Relaxed surfaces of TlO2H (R3m)

Miller indices refer to the conventional cell with roughly a = 3.5 Å, c = 14.3 Å. A slab's termination, or an adsorbate's site, needn't be the most stable one. Unless it was free, the lattice is the bulk crystal's, which may come from another functional.

A (01-12) slab (6 H, 12 O and 6 Tl atoms), relaxed in r2SCAN+rVV10 with the first 8 atoms held:
24
Lattice="3.4659 0 0 0 5.1295 0 0 0 29.217" pbc="T T F"
O 0 3.122 12.727
H 0 4.063 13.126
Tl 1.733 1.651 13.191
O 0 0.349 13.726
O 1.733 1.951 15.491
H 1.733 2.892 15.89
Tl 0 0.48 15.955
O 1.733 4.307 16.489
O 0 0.323 7.098
H 0 1.25 7.476
Tl 1.733 4.212 7.781
O 0 2.829 8.136
O 1.733 4.355 10.038
H 1.733 0.189 10.434
Tl 0 2.863 10.437
O 1.733 1.561 10.92
O 0 0.81 18.239
H 0 1.777 18.598
Tl 1.733 4.48 18.751
O 0 3.162 19.168
O 1.733 4.665 21.069
H 1.733 0.486 21.447
Tl 0 3.073 21.424
O 1.733 1.966 21.95

A (11-20) slab (7 H, 14 O and 7 Tl atoms), relaxed in r2SCAN+rVV10:
28
Lattice="5.1295 0 0 -2.3419 5.5275 0 0 0 24.7977" pbc="T T F"
O 0.301 2.052 7.016
H 1.214 2.437 7.045
O 2.653 3.524 7.227
Tl 0.127 0.001 7.293
Tl -1.173 2.801 8.875
O 3.855 0.619 8.951
O -0.76 5.064 9.002
H 0.178 5.486 9.014
O 0.311 2.349 10.632
H 1.248 2.756 10.648
Tl 0.036 0.05 10.686
O 2.671 3.361 10.664
O 3.853 0.597 12.399
Tl -1.158 2.818 12.399
O -0.828 5.114 12.399
H 0.112 5.517 12.399
Tl 0.036 0.05 14.111
H 1.248 2.756 14.15
O 2.671 3.361 14.134
O 0.311 2.349 14.166
O 3.855 0.619 15.847
O -0.76 5.064 15.796
H 0.178 5.486 15.783
Tl -1.173 2.801 15.923
Tl 0.127 0.001 17.505
O 2.653 3.524 17.571
O 0.301 2.052 17.782
H 1.214 2.437 17.752

A (01-15) slab (7 H, 14 O and 7 Tl atoms), relaxed in r2SCAN+rVV10 with the first 12 atoms held:
28
Lattice="3.4659 0 0 1.733 6.8799 0 0 0 27.7064" pbc="T T F"
O 3.466 1.465 11.321
Tl 1.733 2.873 11.354
O 3.466 4.406 11.521
H 3.466 5.108 12.264
Tl 3.466 0.69 13.415
O 3.466 6.163 13.382
O 1.733 2.224 13.582
H 1.733 2.925 14.325
O 1.733 3.98 15.442
Tl 3.466 5.387 15.475
O 3.466 0.041 15.642
H 3.466 0.742 16.385
O 1.733 1.839 7.212
O 3.466 5.939 7.211
Tl 3.466 0.433 7.389
H 1.733 2.506 7.959
O 1.733 3.574 9.241
Tl 3.466 4.978 9.207
O 1.733 6.507 9.538
H 3.466 0.316 10.279
O 3.466 1.809 17.501
Tl 1.733 3.208 17.525
O 3.466 4.735 17.761
H 3.466 5.41 18.521
Tl 3.466 0.814 19.467
O 3.466 6.489 19.692
O 1.733 2.482 19.802
H 1.733 3.197 20.451

A (01-18) slab (7 H, 14 O and 7 Tl atoms), relaxed in r2SCAN+rVV10 with the first 9 atoms held:
28
Lattice="3.4659 0 0 0 9.2938 0 0 0 25.2794" pbc="T T F"
O 0 1.969 11.098
O 1.733 5.855 11.776
H 0 2.488 11.978
Tl 0 7.22 12.12
O 1.733 8.678 12.623
O 0 3.27 13.302
H 1.733 9.197 13.503
Tl 1.733 4.634 13.646
O 0 6.093 14.149
O 0 4.491 7.196
Tl 1.733 5.769 7.702
O 0 7.173 7.89
O 1.733 1.705 8.67
H 0 7.655 8.765
Tl 0 3.027 8.885
O 1.733 4.472 9.579
O 0 8.412 10.269
Tl 1.733 0.53 10.511
H 1.733 4.951 10.455
O 1.733 0.703 14.871
H 0 6.557 15.04
Tl 0 2.022 15.111
O 1.733 3.527 15.759
H 1.733 4.125 16.518
O 0 7.332 16.51
Tl 1.733 8.552 16.536
O 0 0.845 17.221
H 0 1.357 18.038

A (0001) slab (9 H, 18 O and 9 Tl atoms), relaxed in r2SCAN+rVV10 with the first 15 atoms held:
36
Lattice="6.0031 0 0 3.0016 5.1989 0 0 0 28.5692" pbc="T T F"
H 2.001 0 11.923
H 5.003 1.733 11.923
H 2.001 3.466 11.923
O 2.001 0 13.46
O 5.003 1.733 13.46
O 2.001 3.466 13.46
Tl 0 0 14.45
Tl 3.002 1.733 14.45
Tl 6.003 3.466 14.45
O 4.002 0 15.624
O 1.001 1.733 15.624
O 4.002 3.466 15.624
H 4.002 0 16.646
H 1.001 1.733 16.646
H 4.002 3.466 16.646
H 0 0 7.697
O 0 0 8.662
O 3.002 1.733 8.78
O 6.003 3.466 8.78
Tl 3.921 0 9.76
Tl 1.041 1.803 9.76
Tl 4.042 3.396 9.76
O 1.908 0 10.896
O 5.049 1.653 10.896
O 2.047 3.546 10.896
O 3.881 0 18.136
O 1.061 1.838 18.136
O 4.063 3.361 18.136
Tl 1.938 0 19.135
Tl 5.034 1.678 19.135
Tl 2.033 3.52 19.135
O 0 0 20.194
O 3.002 1.733 20.394
O 6.003 3.466 20.394
H 3.002 1.733 21.357
H 6.003 3.466 21.357
